Relaxed structures: Ia-3 Y2O3(110) on Pnma YAlO3(100)

1 cell of Y2O3(110) on 2 of YAlO3(100), with [1-11] along [01-1]; the film is strained by −1.7% and −2.4% in the plane and +1.9% along its normal. The learned potential PET-MAD placed the film on the substrate, for up to three pairs of terminations. DFT then relaxed up to 6 Å on each side of the interface, with the rest of the substrate held and the rest of the film rigid, and the same atoms of each slab alone.

The interface (28 Al, 144 O and 68 Y atoms), relaxed in r2SCAN+rVV10:
240
Lattice="5.168 7.3587 0 -5.168 7.3587 0 0 0 50.4" pbc="T T F"
O -1.65 3.56 6.596
O -1.649 7.481 6.598
O 3.519 7.481 6.598
O -1.65 10.919 6.596
O 0.43 1.84 7.318
Y -2.442 5.521 7.25
Y 2.726 5.521 7.25
O 0.43 9.199 7.318
O -0.215 5.519 7.523
O -0.215 12.878 7.523
Al -0.123 3.587 7.598
Al -0.122 7.452 7.599
Al 5.046 7.452 7.599
Al -0.123 10.945 7.598
Y -2.548 9.201 7.677
Y 2.62 9.201 7.677
O 1.501 3.975 8.555
O -3.666 7.061 8.556
O 1.502 7.061 8.556
O 1.501 11.334 8.555
O -1.039 3.371 9.153
O -1.037 7.665 9.155
O 4.131 7.665 9.155
O -1.039 10.73 9.153
Y 0.117 5.519 9.865
Y 0.117 12.878 9.865
O -3.016 9.198 10.044
O 2.152 9.198 10.044
O -2.162 5.519 10.238
O 3.006 5.519 10.238
Al -2.587 7.375 10.154
Al 2.58 7.375 10.154
Al -2.587 11.021 10.155
Al 2.581 11.021 10.155
Y -0.051 1.84 10.482
Y -0.051 9.199 10.482
O 1.077 4.005 11.278
O -4.09 7.032 11.278
O 1.078 7.032 11.278
O 1.078 11.364 11.278
O -1.518 3.357 11.737
O -1.518 7.681 11.737
O 3.65 7.681 11.737
O -1.518 10.716 11.737
Y -2.645 5.519 12.559
Y 2.523 5.519 12.559
O 0.429 1.84 12.724
O 0.429 9.198 12.724
Al 0 0 12.835
Al 0 3.679 12.835
Al 0 7.359 12.835
Al 0 11.038 12.835
O -0.429 5.519 12.946
O -0.429 12.878 12.946
Y -2.523 9.198 13.111
Y 2.645 9.198 13.111
O 1.518 4.001 13.933
O -3.65 7.037 13.933
O 1.518 7.037 13.933
O 1.518 11.36 13.933
O -1.066 3.357 14.391
O -1.066 7.681 14.391
O 4.102 7.681 14.391
O -1.066 10.716 14.391
Y 0.061 5.519 15.213
Y 0.061 12.878 15.213
O -3.013 9.198 15.378
O 2.155 9.198 15.378
Al -2.584 3.679 15.489
Al 2.584 3.679 15.489
Al -2.584 7.359 15.489
Al 2.584 7.359 15.489
O -2.155 5.519 15.6
O 3.013 5.519 15.6
Y -0.061 1.84 15.766
Y -0.061 9.198 15.766
O 1.066 4.001 16.587
O -4.102 7.037 16.587
O 1.066 7.037 16.587
O 1.066 11.36 16.587
O -1.518 3.357 17.046
O -1.518 7.681 17.046
O 3.65 7.681 17.046
O -1.518 10.716 17.046
Y -2.645 5.519 17.867
Y 2.523 5.519 17.867
O 0.429 1.84 18.032
O 0.429 9.198 18.032
Al 0 0 18.143
Al 0 3.679 18.143
Al 0 7.359 18.143
Al 0 11.038 18.143
O -0.429 5.519 18.255
O -0.429 12.878 18.255
Y -2.523 9.198 18.42
Y 2.645 9.198 18.42
O 1.53 4 19.224
O -3.637 7.046 19.223
O 1.536 7.04 19.216
O 1.534 11.349 19.216
O -1.062 3.349 19.709
O -1.065 7.691 19.711
O 4.11 7.659 19.741
O -1.059 10.739 19.751
Y 0.098 5.514 20.469
Y 0.002 12.883 20.476
O -2.987 9.208 20.707
O 2.19 9.191 20.716
Al -2.576 3.681 20.785
Al -2.573 7.368 20.799
Al 2.581 3.708 20.881
O -2.126 5.523 20.91
Al 2.58 7.319 20.86
O 2.986 5.513 20.964
Y -0.064 1.84 21.087
Y -0.066 9.197 21.086
O 0.991 3.928 21.795
O -4.113 7.04 21.804
O 0.975 7.118 21.756
O 1.043 11.356 21.785
O -1.545 3.368 22.443
O 3.63 7.603 22.514
O -1.573 7.696 22.481
O -1.573 10.771 22.584
Y -2.634 5.525 23.156
Al 0.051 3.793 23.294
Al -5.044 7.265 23.32
Al 0.057 7.283 23.271
Al 0.13 11.101 23.309
O 0.253 1.797 23.426
O 0.298 9.232 23.394
O -0.484 5.535 23.557
O -0.314 12.865 23.606
Y 2.675 5.498 23.746
Y 2.596 9.162 23.863
Y -2.702 9.223 24.002
O -3.576 7.159 24.436
O 1.465 7.238 24.374
O 1.642 11.2 24.374
O 1.395 3.823 24.47
O 2.854 5.562 26.103
O 2.99 9.124 26.067
O -2.752 9.248 26.236
Y 1.422 10.781 26.521
Y 1.399 7.282 26.581
Y 1.472 3.919 26.735
Y -3.642 7.235 26.678
O 0.056 5.631 26.899
O 0.19 9.114 26.935
O 0.568 12.684 26.857
Y -1.121 13.06 28.12
O 0.159 0.297 28.32
O -2.21 7.099 28.293
Y -1.404 9.165 28.384
Y 3.737 9.168 28.377
O 2.532 11.067 28.353
O 0.173 3.3 28.539
O 2.481 7.274 28.546
O -2.25 11.205 28.507
Y -1.038 5.243 28.713
O 0.15 9.232 30.002
Y -3.706 7.095 30.1
O -0.031 12.685 30.098
Y 1.504 3.627 30.327
O 0.506 5.63 30.28
O -2.644 9.006 30.404
Y 1.502 11.003 30.36
Y 1.531 7.555 30.584
O 3.022 9.307 30.554
O -2.345 5.435 30.68
Y -1.088 9.386 31.982
O 0.057 3.418 32.085
O -4.639 7.415 32.094
O -2.328 11.316 32.141
Y -0.768 5.483 32.242
Y -0.729 12.844 32.241
O 2.842 7.012 32.342
O 0.053 7.546 32.4
O 0.522 10.91 32.387
Y -1.085 1.579 32.502
O -2.333 5.542 33.827
Y 1.526 3.422 33.892
O -2.164 9.005 33.914
Y -3.668 7.321 34.15
Y 1.499 7.32 34.148
O 2.521 9.309 34.076
O 0.478 5.331 34.22
Y 1.474 11.22 34.404
O -0.004 12.994 34.385
O 0.163 1.74 34.47
Y -1.084 5.702 35.795
O 2.474 3.732 35.91
O 2.946 7.096 35.898
O 0.158 7.628 35.954
Y -1.438 9.156 36.057
Y 3.766 9.159 36.056
O -2.228 3.864 36.213
O -2.697 7.224 36.204
O 0.159 10.683 36.157
Y -1.081 12.615 36.315
O 0.161 1.863 37.642
O -0.007 5.328 37.727
Y 1.477 7.1 37.704
O 0.474 12.991 37.89
Y 1.501 3.642 37.963
O 2.521 9.01 38.036
Y 1.499 11.002 37.963
Y -3.646 7.543 38.22
O -2.164 9.315 38.199
O 2.837 5.42 38.283
Y -1.068 2.027 39.613
O 0.511 7.427 39.71
O 0.036 10.78 39.696
O -2.326 3.962 39.757
Y -0.728 5.48 39.85
Y -0.774 12.858 39.87
O 0.068 0.187 40.03
O 0.554 3.55 40.044
O -2.326 7.011 39.969
Y -1.099 8.93 40.098
O 2.815 5.571 41.479
O 2.974 9.018 41.503
Y 1.503 10.808 41.5
O -2.633 9.3 41.738
Y 1.473 7.33 41.798
O 0.445 12.69 41.831
Y -3.675 7.288 41.87
O -0.056 5.63 42
Y 1.468 3.849 42.144
O 0.152 9.122 42.102
O 0.031 0.291 43.399
Y 3.992 5.791 43.358
Y -1.409 9.18 43.532
O 2.465 11.115 43.465
O -2.118 7.148 43.604
Y 3.697 9.155 43.569
O 0.066 3.411 43.749
Y -1.198 5.177 43.779
O 2.42 7.312 43.781
O -2.008 11.193 43.801

The strained slab of Ia-3 Y2O3(110) alone (60 O and 40 Y atoms), relaxed in r2SCAN+rVV10:
100
Lattice="5.168 7.3587 0 -5.168 7.3587 0 0 0 30.72" pbc="T T F"
O 2.79 5.583 6.594
O 2.986 9.061 6.658
O -2.919 9.309 6.804
Y 1.55 10.695 6.767
O 0.678 12.693 6.843
Y -3.601 7.32 7.007
Y 1.53 7.301 6.956
Y 1.507 3.944 7.16
O 0.027 5.675 7.16
O 0.213 9.161 7.226
Y -1.03 13.03 8.338
O -2.224 7.108 8.606
O -4.976 7.599 8.614
O 2.478 11.077 8.646
Y -1.412 9.19 8.682
Y 3.767 9.157 8.739
O 0.163 3.344 8.896
O 2.514 7.227 8.904
O -2.227 11.245 8.878
Y -1.047 5.259 9.013
O 0.149 9.226 10.328
Y -3.694 7.093 10.433
O -0.009 12.685 10.404
O 0.485 5.644 10.597
Y 1.513 3.653 10.668
O -2.65 9.018 10.72
Y 1.493 10.999 10.679
Y 1.529 7.553 10.912
O 3.012 9.315 10.894
O -2.337 5.434 10.989
Y -1.088 9.389 12.305
O 0.057 3.421 12.408
O -4.639 7.418 12.418
O -2.328 11.319 12.464
Y -0.768 5.486 12.565
Y -0.729 12.846 12.564
O 2.842 7.015 12.666
O 0.053 7.549 12.723
O 0.522 10.913 12.711
Y -1.085 1.581 12.826
Y 1.526 3.424 14.215
O -2.333 5.545 14.15
O -2.164 9.008 14.237
O 2.521 9.312 14.4
O 0.478 5.334 14.543
Y -3.668 7.324 14.473
Y 1.499 7.323 14.472
Y 1.474 11.223 14.728
O -0.004 12.997 14.709
O 0.163 1.743 14.794
Y -1.084 5.705 16.118
O 2.474 3.735 16.233
O 2.945 7.099 16.221
O 0.158 7.631 16.277
Y -1.438 9.159 16.381
Y 3.766 9.162 16.379
O -2.228 3.867 16.536
O -2.697 7.227 16.528
O 0.159 10.686 16.48
Y -1.081 12.618 16.639
O 0.161 1.866 17.965
Y 1.477 7.103 18.028
O -0.007 5.331 18.05
O 0.474 12.994 18.214
Y 1.5 3.645 18.286
Y 1.499 11.005 18.286
O 2.521 9.013 18.359
Y -3.646 7.546 18.543
O -2.164 9.318 18.522
O 2.837 5.423 18.607
Y -1.068 2.03 19.936
O 0.511 7.43 20.033
O 0.035 10.783 20.019
O -2.326 3.965 20.08
Y -0.728 5.483 20.174
Y -0.774 12.861 20.193
O -2.326 7.014 20.292
O 0.068 0.19 20.353
O 0.554 3.553 20.367
Y -1.099 8.933 20.421
O 2.815 5.574 21.803
O 2.974 9.021 21.826
Y 1.503 10.811 21.823
Y 1.473 7.333 22.121
O -2.633 9.302 22.061
Y -3.675 7.291 22.193
O 0.444 12.693 22.155
O -0.056 5.633 22.324
O 0.152 9.124 22.426
Y 1.468 3.852 22.467
O 0.031 0.294 23.722
Y 3.992 5.794 23.682
O 2.465 11.118 23.788
O -2.118 7.151 23.928
Y -1.409 9.183 23.855
Y 3.697 9.158 23.892
O 0.066 3.413 24.073
Y -1.198 5.18 24.102
O 2.42 7.315 24.104
O -2.008 11.195 24.125

The interface (28 Al, 144 O and 68 Y atoms), relaxed in r2SCAN+rVV10:
240
Lattice="5.168 7.3587 0 -5.168 7.3587 0 0 0 50.4" pbc="T T F"
O -1.65 3.56 6.527
O -1.649 7.481 6.529
O 3.519 7.481 6.529
O -1.65 10.919 6.527
O 0.43 1.84 7.249
Y -2.442 5.521 7.181
Y 2.726 5.521 7.181
O 0.43 9.199 7.249
Al -0.123 3.587 7.529
O -0.215 5.519 7.454
Al -0.122 7.452 7.53
Al 5.046 7.452 7.53
Al -0.123 10.945 7.529
O -0.215 12.878 7.454
Y -2.548 9.201 7.608
Y 2.62 9.201 7.608
O 1.501 3.975 8.487
O -3.666 7.061 8.488
O 1.502 7.061 8.488
O 1.501 11.334 8.487
O -1.039 3.371 9.084
O -1.037 7.665 9.086
O 4.131 7.665 9.086
O -1.039 10.73 9.084
Y 0.117 5.519 9.797
Y 0.117 12.878 9.797
O -3.016 9.198 9.976
O 2.152 9.198 9.976
Al -2.587 7.375 10.086
Al 2.58 7.375 10.086
Al -2.587 11.021 10.086
Al 2.581 11.021 10.086
O -2.162 5.519 10.17
O 3.006 5.519 10.17
Y -0.051 1.84 10.414
Y -0.051 9.199 10.414
O 1.077 4.005 11.209
O -4.09 7.032 11.21
O 1.078 7.032 11.21
O 1.078 11.364 11.209
O -1.518 3.357 11.669
O -1.518 7.681 11.669
O 3.65 7.681 11.669
O -1.518 10.716 11.669
Y -2.645 5.519 12.49
Y 2.523 5.519 12.49
O 0.429 1.84 12.655
O 0.429 9.198 12.655
Al 0 0 12.766
Al 0 3.679 12.766
Al 0 7.359 12.766
Al 0 11.038 12.766
O -0.429 5.519 12.878
O -0.429 12.878 12.878
Y -2.523 9.198 13.043
Y 2.645 9.198 13.043
O 1.518 4.001 13.864
O -3.65 7.037 13.864
O 1.518 7.037 13.864
O 1.518 11.36 13.864
O -1.066 3.357 14.323
O -1.066 7.681 14.323
O 4.102 7.681 14.323
O -1.066 10.716 14.323
Y 0.061 5.519 15.144
Y 0.061 12.878 15.144
O -3.013 9.198 15.309
O 2.155 9.198 15.309
Al -2.584 3.679 15.421
Al 2.584 3.679 15.421
Al -2.584 7.359 15.421
Al 2.584 7.359 15.421
O -2.155 5.519 15.532
O 3.013 5.519 15.532
Y -0.061 1.84 15.697
Y -0.061 9.198 15.697
O 1.066 4.001 16.518
O -4.102 7.037 16.518
O 1.066 7.037 16.518
O 1.066 11.36 16.518
O -1.518 3.357 16.977
O -1.518 7.681 16.977
O 3.65 7.681 16.977
O -1.518 10.716 16.977
Y -2.645 5.519 17.798
Y 2.523 5.519 17.798
O 0.429 1.84 17.963
O 0.429 9.198 17.963
Al 0 0 18.075
Al 0 3.679 18.075
Al 0 7.359 18.075
Al 0 11.038 18.075
O -0.429 5.519 18.186
O -0.429 12.878 18.186
Y -2.523 9.198 18.351
Y 2.645 9.198 18.351
O 1.535 11.354 19.148
O 1.532 4.005 19.161
O -3.636 7.042 19.152
O 1.533 7.036 19.16
O -1.061 7.683 19.647
O -1.057 3.356 19.657
O 4.108 7.664 19.666
O -1.063 10.729 19.663
Y 0.076 5.519 20.411
Y 0.029 12.884 20.41
O -2.998 9.202 20.632
O 2.176 9.199 20.637
Al -2.581 3.682 20.734
Al -2.58 7.362 20.735
Al 2.583 3.689 20.768
Al 2.592 7.348 20.783
O -2.138 5.519 20.851
O 3.002 5.517 20.911
Y -0.081 1.828 21.049
Y -0.074 9.197 21.029
O -4.125 7.042 21.737
O 1.031 7.072 21.741
O 1.031 11.348 21.718
O 1.032 3.97 21.755
O -1.545 3.379 22.408
O -1.525 7.67 22.377
O 3.62 7.659 22.428
O -1.552 10.748 22.424
Y -2.575 5.539 23.131
Al 0.09 7.289 23.249
Al 0.088 11.144 23.236
O 0.275 1.811 23.336
Al 0.083 3.737 23.263
Y 2.551 5.489 23.323
Al -5.05 7.279 23.281
O 0.273 9.221 23.347
O -0.414 5.524 23.504
O -0.437 12.888 23.519
Y -2.597 9.212 23.879
Y 2.519 9.218 23.87
O -3.53 7.181 24.304
O 1.555 11.256 24.284
O 1.473 3.79 24.395
O 1.519 7.212 24.355
O -2.044 9.23 26.024
O 2.63 9.293 26.089
O 2.578 5.343 26.392
Y 1.653 11.356 26.465
Y -3.379 7.297 26.563
Y 1.792 7.276 26.583
Y 1.476 3.465 26.692
O -2.002 5.445 26.663
O 0.359 13.088 26.665
O 0.381 1.55 26.765
O 0.239 7.415 28.043
Y -1.106 12.641 28.106
O 0.443 10.771 28.186
Y -1.026 1.831 28.328
O -0.088 3.839 28.308
Y -1.103 9.175 28.317
O 3.037 7.253 28.443
O -2.464 10.888 28.62
Y -1.11 5.744 28.654
O -2.558 7.533 28.665
Y 1.483 7.597 30.044
O 0.321 1.599 30.106
O -0.15 12.946 30.143
O 2.722 9.506 30.183
Y 1.168 3.654 30.266
Y 1.119 11.017 30.305
O -2.453 5.192 30.382
O 0.369 5.729 30.449
O -0.158 9.082 30.408
Y -3.694 7.115 30.536
O 2.556 7.188 31.949
Y 4.034 8.963 31.927
O -2.444 11.083 31.862
O -2.129 7.492 32.112
Y -1.107 5.503 32.184
Y -1.109 12.863 32.185
O -0.087 3.513 32.255
Y -1.082 9.403 32.44
O 0.396 11.176 32.42
O -4.939 7.281 32.506
Y 1.475 3.885 33.83
O -2.554 5.279 33.933
O 3.085 9.273 33.945
O 0.233 5.811 33.989
Y -3.375 7.342 34.091
Y 1.83 7.339 34.093
O 3.088 5.407 34.24
O 0.233 8.866 34.192
O -2.549 9.406 34.248
Y 1.472 10.798 34.351
Y -1.086 5.282 35.74
O -4.938 7.404 35.677
O 0.398 3.51 35.762
O -0.082 11.174 35.926
Y -1.109 1.824 35.998
Y -1.107 9.184 35.998
O -2.13 7.193 36.071
O 2.556 7.497 36.234
O -2.446 3.602 36.319
Y -1.13 13.084 36.255
Y -3.688 7.569 37.645
O 0.335 8.959 37.748
O -0.138 5.597 37.758
O -2.448 9.499 37.804
Y 1.12 3.667 37.904
Y 1.159 11.024 37.905
O 2.718 5.194 38.006
O -0.131 1.734 38.051
O 0.338 13.087 38.064
Y 1.476 7.12 38.166
O -2.437 3.714 39.476
O -2.621 7.197 39.579
Y -1.141 8.962 39.563
O 3.039 7.492 39.746
Y -1.104 5.511 39.796
Y -1.124 12.858 39.805
O -0.094 10.87 39.87
Y -1.082 2.055 40.036
O 0.404 3.825 40.068
O 0.241 7.285 40.145
Y 1.433 11.245 41.463
O 2.619 5.269 41.592
O -2.121 9.286 41.572
O 0.226 13.168 41.575
Y -3.378 7.354 41.737
O -2.087 5.424 41.828
Y 1.797 7.319 41.798
O 0.199 1.553 41.858
O 2.614 9.401 41.863
Y 1.419 3.485 42.135
O 0.179 7.355 43.258
O 0.361 10.836 43.31
Y -1.115 12.572 43.318
Y -1.177 1.831 43.467
Y -1.146 9.213 43.523
O -0.283 3.816 43.64
Y -1.161 5.819 43.714
O 3.295 7.204 43.673
O -2.606 7.443 43.818
O -2.402 10.937 43.873

The strained slab of Ia-3 Y2O3(110) alone (60 O and 40 Y atoms), relaxed in r2SCAN+rVV10:
100
Lattice="5.168 7.3587 0 -5.168 7.3587 0 0 0 30.72" pbc="T T F"
O 2.405 5.309 6.604
O -2.021 9.197 6.616
Y 1.593 11.329 6.632
O 0.336 13.103 6.66
Y -3.294 7.356 6.835
O 2.509 9.361 6.8
O -2.073 5.392 6.931
Y 1.816 7.325 6.87
O 0.37 1.498 7.002
Y 1.572 3.355 7.051
O 0.254 7.39 8.293
Y -1.072 12.654 8.26
O 0.45 10.881 8.402
Y -1.094 1.864 8.531
O -0.046 3.819 8.569
Y -1.069 9.178 8.604
O 3.032 7.208 8.658
Y -1.098 5.704 8.901
O -2.567 7.494 8.9
O -2.417 10.932 8.922
Y 1.501 7.581 10.302
O 0.329 1.599 10.365
O 2.723 9.498 10.429
O -0.155 12.961 10.353
Y 1.17 3.648 10.532
Y 1.129 11.032 10.546
O -2.442 5.189 10.635
O 0.364 5.729 10.699
O -0.11 9.08 10.683
Y -3.701 7.121 10.787
O -2.434 11.087 12.112
Y -1.125 1.608 12.177
O 2.565 7.192 12.199
Y -1.098 5.507 12.433
O -2.12 7.496 12.361
Y -1.1 12.867 12.435
O -0.078 3.518 12.505
Y -1.073 9.407 12.69
O 0.405 11.181 12.67
O -4.93 7.285 12.755
Y 1.484 3.889 14.08
O -2.545 5.283 14.183
O 0.242 5.815 14.239
O 3.094 9.277 14.195
Y -3.366 7.346 14.341
Y 1.839 7.343 14.343
O 0.242 8.87 14.442
O 3.097 5.411 14.489
O -2.539 9.41 14.498
Y 1.481 10.802 14.6
O -4.928 7.409 15.927
O 0.407 3.515 16.012
Y -1.077 5.287 15.989
Y -1.1 1.829 16.248
Y -1.098 9.188 16.248
O -0.073 11.178 16.175
O -2.121 7.197 16.321
O 2.565 7.502 16.484
Y -1.121 13.089 16.505
O -2.437 3.607 16.568
Y -3.679 7.573 17.895
O -0.129 5.601 18.008
O 0.344 8.964 17.998
O -2.439 9.503 18.054
Y 1.129 3.672 18.154
Y 1.168 11.029 18.154
O -0.122 1.738 18.3
O 2.727 5.199 18.255
O 0.347 13.091 18.313
Y 1.485 7.124 18.415
O -2.427 3.719 19.726
O -2.612 7.201 19.829
Y -1.132 8.966 19.812
Y -1.095 5.516 20.046
O 3.048 7.497 19.995
O -0.085 10.875 20.119
Y -1.115 12.862 20.054
Y -1.073 2.06 20.286
O 0.413 3.829 20.318
O 0.25 7.29 20.395
Y 1.442 11.249 21.712
O 2.628 5.273 21.842
O -2.112 9.29 21.822
O 0.235 13.173 21.824
Y 1.806 7.324 22.047
Y -3.369 7.358 21.987
O 0.208 1.557 22.108
O -2.078 5.428 22.077
O 2.623 9.405 22.113
Y 1.428 3.49 22.385
O 0.188 7.359 23.508
O 0.369 10.84 23.56
Y -1.106 12.576 23.568
Y -1.168 1.835 23.717
Y -1.137 9.217 23.773
O -0.274 3.82 23.889
O 3.304 7.209 23.923
Y -1.152 5.824 23.964
O -2.597 7.447 24.068
O -2.393 10.941 24.123
